Relaxed structures from a DFT study of randomly placed interstitial N atoms in Rh (Fm-3m); 5.8 per 100 lattice sites

They can include metastable forms, forms that only their symmetry keeps from distorting, and reference structures, such as a clean host or a free molecule. Many lattices were held, and may come from another functional. Learned potentials proposed many of the starting structures, and made any amorphous part.

A periodic cell (12 N and 208 Rh atoms), relaxed in PBEsol with the lattice free:
220
Lattice="3.8229 -9.5462 9.5494 3.8133 -7.6424 -11.461 13.3591 5.7267 0.0075" pbc="T T T"
Rh 11.439 -5.781 -9.558
Rh 7.607 -5.731 -9.551
Rh 9.455 -3.846 -9.577
Rh 13.44 -3.79 -9.552
Rh 5.671 -7.583 -9.525
N 11.436 -3.786 -9.533
Rh 17.173 -3.781 -9.543
Rh 15.269 -1.884 -9.541
Rh 5.73 -9.477 -7.656
Rh 17.195 -5.677 -7.699
Rh 15.239 -3.767 -7.652
Rh 9.452 -9.447 -7.622
Rh 3.804 -7.616 -7.643
Rh 7.598 -7.592 -7.631
Rh 11.453 -7.515 -7.616
Rh 5.69 -5.719 -7.634
Rh 9.5 -5.746 -7.594
Rh 13.369 -5.707 -7.584
Rh 7.613 -3.925 -7.629
Rh 13.387 -1.859 -7.608
Rh 15.265 0.016 -7.633
Rh 11.452 -3.811 -7.53
Rh 5.81 -11.448 -5.687
Rh 7.592 -9.493 -5.684
Rh 17.154 -7.722 -5.655
Rh 5.713 -7.622 -5.724
Rh 9.498 -7.62 -5.689
Rh 13.378 -7.631 -5.681
Rh 3.806 -5.729 -5.738
Rh 7.604 -5.735 -5.717
Rh 11.451 -5.747 -5.703
Rh 15.183 -5.7 -5.71
N 17.179 -5.725 -5.711
Rh 5.683 -3.858 -5.708
Rh 9.54 -3.852 -5.702
Rh 13.387 -3.786 -5.721
Rh 17.173 -3.71 -5.719
Rh 11.467 -1.874 -5.721
Rh 15.272 -1.887 -5.734
Rh 13.372 0.022 -5.732
Rh 15.262 1.898 -5.732
Rh 9.517 -11.469 -5.62
Rh 11.46 -9.544 -5.627
Rh 7.631 -1.926 -5.638
Rh 11.457 -3.806 -3.947
Rh 9.529 -1.876 -3.851
Rh 13.397 -1.863 -3.86
Rh 9.532 -13.381 -3.79
Rh 7.623 -11.46 -3.788
Rh 11.449 -11.472 -3.797
Rh 15.276 -11.453 -3.787
Rh 13.366 -9.562 -3.814
Rh 17.178 -9.562 -3.774
Rh 5.741 -9.519 -3.785
Rh 9.525 -9.549 -3.815
Rh 11.445 -7.659 -3.828
Rh 15.256 -7.678 -3.772
Rh 3.817 -7.631 -3.816
Rh 7.611 -7.64 -3.815
Rh 9.499 -5.769 -3.845
Rh 13.392 -5.762 -3.825
Rh 5.712 -5.738 -3.833
Rh 3.809 -3.843 -3.835
Rh 7.626 -3.839 -3.841
Rh 15.252 -3.782 -3.805
Rh 5.721 -1.928 -3.814
Rh 7.666 -0.012 -3.791
Rh 11.47 0.017 -3.831
Rh 15.27 0.008 -3.838
Rh 13.359 1.91 -3.834
Rh 19.112 -7.667 -3.747
Rh 17.178 -5.731 -3.708
Rh 15.275 -13.357 -1.996
Rh 9.495 -7.685 -1.954
Rh 11.444 -5.823 -1.999
Rh 5.752 -3.854 -1.959
Rh 1.878 -3.837 -1.966
N 11.445 -3.761 -1.995
Rh 3.812 -1.927 -2.011
Rh 7.632 -17.169 -1.903
Rh 9.52 -15.274 -1.904
Rh 7.633 -13.372 -1.896
Rh 11.435 -13.378 -1.918
Rh 5.729 -11.473 -1.903
Rh 9.523 -11.469 -1.916
Rh 13.342 -11.433 -1.932
Rh 17.218 -11.426 -1.919
Rh 7.626 -9.566 -1.919
Rh 11.442 -9.555 -1.933
Rh 15.286 -9.552 -1.906
Rh 19.096 -9.552 -1.883
Rh 13.391 -7.68 -1.939
Rh 17.184 -7.654 -1.889
Rh 5.731 -7.642 -1.931
Rh 15.272 -5.753 -1.914
Rh 3.818 -5.721 -1.948
Rh 7.624 -5.749 -1.948
Rh 9.442 -3.809 -1.948
Rh 13.448 -3.81 -1.943
Rh 17.178 -3.829 -1.913
Rh 7.628 -1.901 -1.934
Rh 15.271 -1.891 -1.935
Rh 11.448 -1.793 -1.943
Rh 5.747 0.011 -1.941
Rh 9.539 0.016 -1.919
Rh 13.368 0.015 -1.94
Rh 11.464 1.928 -1.924
Rh 13.362 3.82 -1.909
Rh 11.438 -11.458 -0.101
Rh 3.826 -7.648 -0.136
Rh 5.761 -5.723 -0.062
Rh 11.459 0.024 -0.094
Rh 15.228 0.036 -0.07
Rh 9.554 1.928 -0.062
Rh 7.615 -15.269 0.005
Rh 9.506 -13.4 -0.026
Rh 7.623 -11.487 -0.02
Rh 15.291 -11.343 0.001
Rh 5.746 -9.595 -0.046
Rh 9.492 -9.562 -0.046
Rh 13.406 -9.524 -0.03
Rh 17.205 -9.534 0.013
Rh 11.454 -7.774 -0.013
Rh 7.609 -7.668 -0.043
Rh 15.294 -7.656 0.011
Rh 19.079 -7.644 0.01
Rh 9.449 -5.76 -0.022
Rh 13.459 -5.774 0.006
Rh 17.179 -5.749 -0.01
Rh 3.809 -3.904 -0.042
Rh 15.254 -3.859 -0.032
Rh 7.636 -3.823 -0.023
Rh 11.452 -3.761 0.05
Rh 1.811 -1.889 -0.007
N 3.81 -1.909 -0.019
Rh 5.807 -1.892 -0.032
Rh 9.491 -1.899 -0.013
Rh 13.408 -1.904 -0.036
Rh 7.631 0.031 -0.025
Rh 3.796 0.102 -0.007
Rh 5.697 1.891 -0.041
Rh 13.378 1.952 -0.038
Rh 11.461 3.837 -0.011
N 11.449 -5.816 0.057
N 3.89 -7.654 1.837
Rh 9.495 -7.698 1.827
Rh 7.646 -5.738 1.849
Rh 5.739 -3.851 1.824
Rh 7.643 -1.889 1.829
Rh 15.204 -1.931 1.833
Rh 7.62 -13.386 1.905
Rh 5.731 -11.485 1.9
Rh 9.441 -11.485 1.899
N 11.447 -11.473 1.903
Rh 13.444 -11.423 1.946
Rh 7.597 -9.617 1.869
Rh 11.487 -9.49 1.899
Rh 15.302 -9.532 1.928
Rh 5.848 -7.663 1.884
Rh 13.426 -7.675 1.942
Rh 17.189 -7.636 1.915
Rh 3.797 -5.669 1.852
Rh 15.278 -5.748 1.915
Rh 17.204 -3.932 1.89
Rh 1.878 -3.81 1.905
Rh 9.539 -3.833 1.898
Rh 13.382 -3.834 1.913
Rh 11.456 -1.99 1.91
Rh 9.474 0.041 1.883
N 11.455 0.009 1.937
Rh 13.431 0.032 1.867
Rh 5.71 0.077 1.904
Rh 11.458 2.019 1.907
Rh 11.497 -5.736 2.013
Rh 3.777 -1.848 1.966
Rh 7.617 -11.489 3.823
Rh 7.569 -7.678 3.844
N 9.584 -7.664 3.82
Rh 11.579 -7.654 3.849
Rh 15.293 -7.631 3.833
Rh 9.568 -5.673 3.848
Rh 17.198 -5.747 3.832
N 5.657 -3.855 3.817
Rh 7.713 -3.9 3.842
Rh 3.704 -3.796 3.832
N 7.694 -1.838 3.83
Rh 15.269 0.055 3.833
Rh 5.758 -9.611 3.853
Rh 9.509 -9.648 3.851
Rh 13.416 -9.519 3.863
Rh 3.908 -7.672 3.909
Rh 5.759 -5.817 3.866
Rh 13.392 -5.733 3.853
Rh 11.477 -3.857 3.86
Rh 15.276 -3.932 3.854
Rh 9.647 -1.952 3.876
Rh 13.266 -1.952 3.881
N 15.221 -1.93 3.916
Rh 11.433 -0.011 3.927
Rh 5.721 -11.488 5.723
Rh 7.608 -9.588 5.766
Rh 5.743 -7.651 5.779
Rh 9.554 -7.639 5.833
Rh 13.386 -7.629 5.755
Rh 3.821 -5.741 5.816
Rh 7.647 -5.738 5.823
Rh 11.499 -5.717 5.787
Rh 15.284 -5.738 5.757
Rh 9.584 -3.869 5.803
Rh 13.357 -3.858 5.796
Rh 17.21 -3.872 5.777
Rh 11.453 -1.944 5.796
Rh 15.28 -1.93 5.887
Rh 5.702 -9.526 7.628
Rh 7.621 -7.638 7.642
Rh 11.473 -7.64 7.642
Rh 3.834 -7.649 7.669
Rh 9.546 -5.723 7.665
Rh 13.389 -5.723 7.658
Rh 15.288 -3.837 7.67

A periodic cell (12 N and 208 Rh atoms), relaxed in PBEsol with the lattice free:
220
Lattice="3.826 -7.6286 -11.4653 -11.4541 3.8177 -7.6377 7.6411 11.4484 -3.8289" pbc="T T T"
Rh -1.983 3.822 -20.998
Rh 0.034 5.805 -21.025
Rh -5.731 -1.948 -19.161
Rh -3.816 -0.009 -19.209
Rh -1.905 1.901 -19.111
Rh -3.815 3.813 -19.083
Rh -1.927 5.75 -19.051
Rh 1.944 5.766 -19.096
Rh 0.041 7.598 -19.077
Rh 0.002 3.828 -19.024
Rh 1.917 3.83 -17.3
Rh 5.739 3.912 -17.312
Rh 3.828 5.789 -17.266
Rh -5.703 -3.836 -17.219
Rh -3.799 -2.005 -17.218
Rh -7.531 -1.944 -17.19
Rh -5.783 0.007 -17.205
N -3.791 0 -17.214
Rh -1.801 -0.011 -17.203
Rh -0.01 1.88 -17.232
Rh 3.752 1.867 -17.247
Rh -3.81 2.006 -17.192
Rh -1.91 3.821 -17.201
Rh -3.807 5.711 -17.176
Rh -0.024 5.76 -17.205
Rh -1.909 7.626 -17.174
Rh 1.925 7.632 -17.19
Rh 0.017 9.444 -17.175
Rh -3.799 -3.812 -15.308
Rh 0.002 -3.816 -15.328
Rh -5.717 -1.978 -15.281
Rh -1.87 -1.944 -15.291
Rh 1.914 -1.904 -15.321
Rh -7.587 0.04 -15.328
Rh 0.017 -0.001 -15.301
Rh 3.796 -0.04 -15.261
Rh 1.917 1.81 -15.295
Rh -1.884 1.94 -15.266
Rh -5.708 1.997 -15.268
Rh -3.802 3.837 -15.276
Rh -0.113 3.831 -15.291
N 1.84 3.816 -15.293
Rh 7.747 3.798 -15.327
Rh 3.833 3.856 -15.259
Rh -5.698 5.729 -15.283
Rh -1.906 5.738 -15.273
Rh 1.906 5.825 -15.278
Rh 5.725 5.855 -15.3
Rh -3.779 7.592 -15.306
Rh 0.005 7.629 -15.262
Rh 3.806 7.643 -15.287
Rh -1.909 9.513 -15.27
Rh -3.817 0.005 -15.216
Rh 5.735 1.822 -15.198
N 5.819 3.884 -15.199
Rh 1.936 9.505 -15.246
Rh 0.015 -5.712 -13.469
Rh 1.928 -3.812 -13.525
Rh 0.016 -1.907 -13.457
Rh -1.91 0.002 -13.487
Rh -1.902 -3.802 -13.421
Rh -3.842 -1.949 -13.413
Rh 3.856 -1.887 -13.419
Rh 7.625 -1.918 -13.363
Rh -5.644 0.005 -13.364
Rh 1.931 -0.002 -13.403
Rh 0.016 1.923 -13.387
Rh -3.846 1.967 -13.396
Rh 9.562 3.699 -13.363
Rh -5.712 3.848 -13.357
Rh -1.915 3.829 -13.367
Rh -3.796 5.721 -13.369
Rh -1.89 7.612 -13.372
Rh 1.901 7.64 -13.355
Rh -3.68 9.524 -13.371
Rh 0.013 9.533 -13.374
Rh -1.88 11.462 -13.382
N -7.64 0.006 -13.34
Rh 5.738 -0.019 -13.345
Rh 3.833 1.854 -13.32
Rh 7.66 1.879 -13.319
Rh -7.624 2.024 -13.343
Rh 1.91 3.827 -13.277
N 9.558 5.665 -13.332
Rh -0.021 5.75 -13.346
Rh 3.818 5.787 -13.306
Rh 7.568 5.756 -13.334
Rh -5.698 7.527 -13.349
Rh 5.706 7.661 -13.347
Rh 3.78 9.517 -13.33
Rh 5.741 3.813 -13.233
Rh 1.946 -5.793 -11.567
N 1.928 -3.756 -11.55
Rh -0.069 -3.783 -11.498
Rh 3.923 -3.8 -11.502
Rh -1.947 -1.98 -11.48
Rh 5.717 -1.873 -11.488
Rh 1.962 -1.804 -11.507
N -1.978 0.017 -11.516
Rh 0.076 0.019 -11.547
Rh 3.853 0.004 -11.456
Rh 1.953 1.926 -11.488
Rh -1.928 2.014 -11.472
Rh -3.822 3.833 -11.454
Rh -0.001 3.826 -11.474
Rh -1.903 5.708 -11.461
Rh 1.888 5.741 -11.466
Rh 0.002 7.628 -11.47
Rh 3.806 7.65 -11.454
Rh -1.857 9.5 -11.486
Rh 1.9 9.55 -11.466
Rh -3.761 11.473 -11.545
Rh 0.013 11.45 -11.488
Rh -1.851 13.383 -11.51
Rh -7.621 0.009 -11.353
Rh -3.934 0.013 -11.449
Rh -9.554 1.949 -11.429
Rh 5.74 1.887 -11.442
Rh -5.702 1.968 -11.421
Rh -7.629 3.833 -11.443
Rh 3.822 3.808 -11.45
Rh 7.626 3.781 -11.418
Rh -5.713 5.721 -11.445
Rh 5.744 5.742 -11.44
Rh 9.535 5.695 -11.367
Rh -3.768 7.584 -11.441
Rh 7.612 7.685 -11.426
Rh -5.742 9.495 -11.352
Rh 3.809 5.726 -9.674
Rh -9.524 3.817 -9.571
Rh 1.892 3.791 -9.583
Rh 5.766 3.781 -9.577
Rh -7.626 5.708 -9.552
Rh -3.805 5.718 -9.55
Rh -0.014 5.71 -9.576
Rh 7.648 5.721 -9.558
Rh -1.894 7.611 -9.567
Rh 1.864 7.649 -9.601
Rh 5.766 7.672 -9.579
Rh -3.793 9.427 -9.551
Rh -0.012 9.535 -9.579
Rh 3.818 9.556 -9.578
N -3.809 11.43 -9.559
Rh -1.808 11.45 -9.572
Rh 1.9 11.468 -9.578
Rh 0.012 13.373 -9.583
Rh 1.928 -3.723 -9.476
Rh -0.024 -1.954 -9.498
Rh 3.876 -1.856 -9.511
Rh -5.722 0.009 -9.521
Rh -2.005 0.021 -9.456
N 0.067 0.024 -9.486
Rh 2.04 0.027 -9.532
Rh 5.735 0.021 -9.542
Rh -7.622 1.925 -9.549
Rh 3.843 1.922 -9.55
Rh -3.854 1.956 -9.503
Rh 0.007 2.01 -9.528
Rh -5.723 3.828 -9.549
Rh -1.925 3.824 -9.538
Rh -5.719 7.598 -9.546
Rh 9.462 7.653 -9.543
Rh 1.899 9.547 -7.786
Rh 3.816 3.725 -7.657
Rh -11.411 3.779 -7.699
Rh -7.622 3.813 -7.661
Rh -5.698 5.692 -7.675
Rh -1.918 5.707 -7.651
Rh 1.779 5.705 -7.666
N 3.745 5.721 -7.704
Rh 5.814 5.714 -7.725
Rh -3.809 7.61 -7.654
Rh -0.039 7.594 -7.697
Rh 3.832 7.705 -7.71
Rh 7.677 7.673 -7.664
Rh 5.748 9.555 -7.679
Rh -0.02 11.492 -7.692
Rh 3.854 11.483 -7.708
Rh -1.964 -1.918 -7.603
Rh 1.923 -1.866 -7.603
Rh -3.849 0.01 -7.616
Rh 3.836 0.034 -7.616
Rh -5.734 1.909 -7.64
Rh 1.932 1.943 -7.6
Rh -1.955 1.952 -7.601
Rh -3.825 3.825 -7.64
Rh -0.022 3.804 -7.627
Rh -1.887 9.499 -7.648
Rh 0 0.024 -7.512
Rh -5.715 3.811 -5.756
Rh -3.818 5.707 -5.754
Rh -1.918 7.602 -5.756
N 1.909 9.497 -5.815
Rh 3.905 9.534 -5.772
Rh 7.664 9.552 -5.756
Rh 5.758 11.445 -5.799
Rh 0.002 -1.879 -5.714
Rh -1.924 0.015 -5.732
Rh 1.921 0.023 -5.707
Rh -3.834 1.913 -5.745
Rh -0.005 1.922 -5.725
Rh 3.822 1.91 -5.707
Rh -1.922 3.817 -5.735
Rh 1.871 3.786 -5.693
Rh -0.03 5.707 -5.736
N 5.813 5.711 -5.67
Rh 1.864 7.528 -5.707
Rh 5.76 7.711 -5.737
Rh 3.747 5.696 -5.647
Rh -5.728 1.929 -3.869
Rh -1.898 1.901 -3.853
Rh 5.724 9.544 -3.855
Rh 0.007 0.006 -3.84
Rh 1.914 1.904 -3.822
Rh 0.004 3.806 -3.839
Rh 3.785 3.765 -3.781
Rh 1.888 5.704 -3.797
Rh 3.812 7.621 -3.761
Rh 0.041 1.87 -1.967
Rh 1.898 3.806 -1.932

A periodic cell (12 N and 208 Rh atoms), relaxed in PBEsol with the lattice free:
220
Lattice="-0.0096 7.6395 11.4581 0.0044 -11.4589 7.6383 15.2867 -0.0101 -0.0062" pbc="T T T"
Rh 3.816 -0.003 0.008
Rh 7.623 -0.013 0.005
Rh 0.012 0.011 0.091
Rh 0.014 -1.918 1.835
Rh 3.814 -1.91 1.892
Rh 7.642 -1.926 1.904
Rh 1.945 0.041 1.874
Rh 5.695 -0.018 1.876
Rh 9.559 -0.009 1.895
Rh 13.371 0.05 1.91
Rh 11.461 -1.931 1.992
Rh 3.812 -3.848 3.718
Rh 5.734 -1.909 3.718
Rh 9.565 -5.733 3.819
Rh 13.355 -5.738 3.836
Rh 7.681 -3.863 3.779
Rh 15.278 -3.925 3.813
Rh 11.462 -3.848 3.817
Rh 1.977 -1.87 3.783
Rh 9.574 -1.933 3.806
Rh 13.288 -1.925 3.83
N 15.284 -1.919 3.833
Rh 7.677 -0.106 3.788
Rh 3.776 0.042 3.784
Rh 11.477 -0.012 3.813
Rh 0.002 0.103 3.828
N 7.632 1.844 3.761
Rh 1.917 1.92 3.823
Rh 5.628 1.906 3.792
Rh 9.647 1.884 3.798
Rh 13.38 1.904 3.829
Rh 1.919 -7.633 5.731
Rh 13.363 -7.638 5.733
Rh 3.82 -5.835 5.73
Rh 7.674 -5.748 5.732
Rh 11.455 -5.721 5.73
Rh 15.284 -5.747 5.744
N 3.773 -3.864 5.722
Rh 5.827 -3.909 5.716
Rh 9.565 -3.839 5.72
N 5.812 -1.859 5.718
Rh 7.778 -1.922 5.735
Rh 11.467 -1.925 5.728
Rh 3.74 -1.811 5.746
Rh 3.785 1.913 5.747
Rh 11.507 1.858 5.7
Rh 1.914 3.814 5.73
Rh 13.396 3.792 5.701
Rh 5.728 -7.617 5.759
Rh 9.576 -7.612 5.754
Rh 1.815 -3.849 5.757
Rh 13.341 -3.842 5.752
Rh 15.27 -1.899 5.83
Rh 9.605 -0.037 5.756
Rh 13.357 0.009 5.758
Rh 1.905 0.058 5.773
Rh 5.686 0.092 5.776
Rh 7.631 1.828 5.815
Rh 0.003 1.909 5.751
Rh 13.368 -5.742 7.542
Rh 11.467 -11.373 7.644
Rh 5.708 -9.552 7.638
Rh 9.559 -9.548 7.635
Rh 0.029 -7.668 7.625
Rh 11.442 -7.666 7.608
Rh 3.824 -7.64 7.643
Rh 7.65 -7.622 7.631
Rh 9.561 -5.724 7.618
Rh 0.011 -3.803 7.635
Rh 11.433 -3.79 7.608
Rh 13.359 -1.912 7.631
Rh 11.487 -0.015 7.648
Rh 15.277 0.012 7.643
Rh 13.39 1.879 7.625
Rh 0.009 3.806 7.619
Rh 11.588 3.781 7.62
Rh 1.95 -9.522 7.657
Rh 13.363 -9.522 7.65
Rh 1.891 -5.77 7.66
Rh 5.771 -5.75 7.659
Rh 3.808 -3.835 7.727
Rh 7.687 -3.845 7.654
Rh 1.878 -1.865 7.683
Rh 5.753 -1.896 7.729
Rh 9.57 -1.913 7.652
Rh 3.767 0.039 7.701
Rh 7.672 -0.005 7.703
Rh 9.588 1.798 7.667
Rh 1.897 1.923 7.65
Rh 5.676 1.878 7.712
Rh 3.808 3.81 7.664
N 9.624 3.804 7.7
Rh 7.543 3.816 7.752
Rh 7.636 -9.546 9.427
Rh 0.025 -9.535 9.547
Rh 3.827 -9.534 9.534
Rh 11.46 -9.548 9.546
Rh 13.39 -7.737 9.544
Rh 5.693 -7.607 9.509
Rh 9.586 -7.612 9.506
Rh 0.1 -5.744 9.545
Rh 3.811 -5.744 9.531
Rh 7.651 -5.703 9.517
Rh 11.383 -5.722 9.522
N 13.385 -5.738 9.53
Rh 1.908 -3.824 9.54
Rh 5.748 -3.823 9.525
Rh 9.551 -3.802 9.525
Rh 13.365 -3.733 9.528
Rh 3.82 -1.902 9.546
Rh 11.448 -1.906 9.544
Rh 15.281 -1.906 9.537
Rh 13.378 -0.002 9.536
Rh 0.009 1.92 9.539
Rh 1.919 3.809 9.544
Rh 13.411 3.762 9.51
Rh 0.013 5.617 9.543
Rh 11.498 5.715 9.468
Rh 1.922 -7.655 9.554
Rh 7.653 -1.916 9.56
Rh 1.899 0.026 9.555
Rh 5.726 -0.008 9.558
Rh 9.555 -0.018 9.562
Rh 3.802 1.921 9.566
Rh 7.591 1.858 9.596
Rh 11.507 1.865 9.557
Rh 5.688 3.814 9.587
Rh 3.802 5.699 9.569
Rh 7.575 5.757 9.598
Rh 9.511 3.772 9.655
Rh 7.633 -7.551 11.344
Rh 1.924 -1.9 11.348
Rh 11.471 -7.667 11.45
Rh 3.809 -7.628 11.439
Rh 1.92 -5.75 11.445
Rh 5.694 -5.699 11.398
Rh 9.579 -5.69 11.402
Rh 0.034 -3.838 11.429
Rh 3.842 -3.847 11.403
Rh 7.633 -3.821 11.423
Rh 11.412 -3.803 11.436
Rh 5.732 -1.914 11.433
Rh 9.536 -1.906 11.439
Rh 13.362 -1.891 11.358
Rh 3.844 0.026 11.418
Rh 11.429 0.024 11.428
Rh -0.002 0.061 11.402
Rh 1.911 1.915 11.442
Rh 13.386 1.899 11.438
N 11.439 5.709 11.449
Rh 0.041 -7.681 11.487
Rh 13.387 -5.756 11.523
Rh 7.637 -0.004 11.461
Rh 5.719 1.915 11.458
Rh 9.528 1.888 11.461
Rh 11.464 3.697 11.452
Rh 0.006 3.796 11.459
Rh 3.814 3.812 11.463
Rh 7.6 3.798 11.471
Rh 1.942 5.694 11.484
Rh 5.711 5.717 11.477
Rh 9.435 5.717 11.469
Rh 13.439 5.675 11.474
Rh 9.637 -7.626 13.288
Rh 3.821 -5.733 13.349
Rh 11.486 -5.706 13.318
Rh 7.613 -5.62 13.337
Rh 5.687 -3.861 13.327
Rh 9.568 -3.852 13.326
Rh 3.943 -1.915 13.345
Rh 7.631 -1.922 13.272
Rh 5.712 0.03 13.325
Rh 9.559 0.039 13.341
Rh 1.92 0.094 13.348
Rh 3.825 1.897 13.349
Rh 7.633 1.896 13.345
Rh 1.924 3.779 13.336
Rh 5.603 -7.631 13.38
N 7.573 -7.583 13.37
Rh 0.022 -5.759 13.35
Rh 1.939 -3.931 13.352
Rh 13.365 -3.908 13.355
Rh -0.001 -1.872 13.359
N 1.993 -1.925 13.357
Rh 11.326 -1.899 13.356
N 13.28 -1.909 13.359
Rh 13.354 0.101 13.361
Rh -0.006 1.91 13.351
Rh 11.444 1.899 13.376
Rh 13.364 3.74 13.368
Rh 5.728 3.802 13.357
Rh 9.522 3.778 13.38
Rh 13.373 -5.774 15.233
Rh 0.013 -3.878 15.206
Rh 1.883 1.882 15.249
Rh 5.76 1.881 15.231
Rh 1.947 -5.779 15.255
Rh 5.681 -5.713 15.323
Rh 9.551 -5.661 15.29
Rh 3.841 -3.867 15.296
Rh 7.612 -3.907 15.29
Rh 11.434 -3.85 15.286
Rh 5.642 -1.915 15.287
N 7.628 -1.91 15.281
Rh 9.619 -1.909 15.29
Rh 13.321 -1.871 15.347
Rh 3.853 0.035 15.286
Rh 11.417 0.04 15.306
Rh 15.27 0.049 15.314
Rh 7.646 0.087 15.272
Rh 1.952 -1.877 15.35
N 0.01 -3.829 17.187
Rh 2.012 -3.834 17.195
Rh 5.68 -3.849 17.235
Rh 9.539 -3.831 17.21
Rh 13.304 -3.805 17.163
Rh 3.829 -1.901 17.197
Rh 11.44 -1.901 17.187
Rh -0.002 -1.817 17.189
Rh 7.622 -1.908 17.284
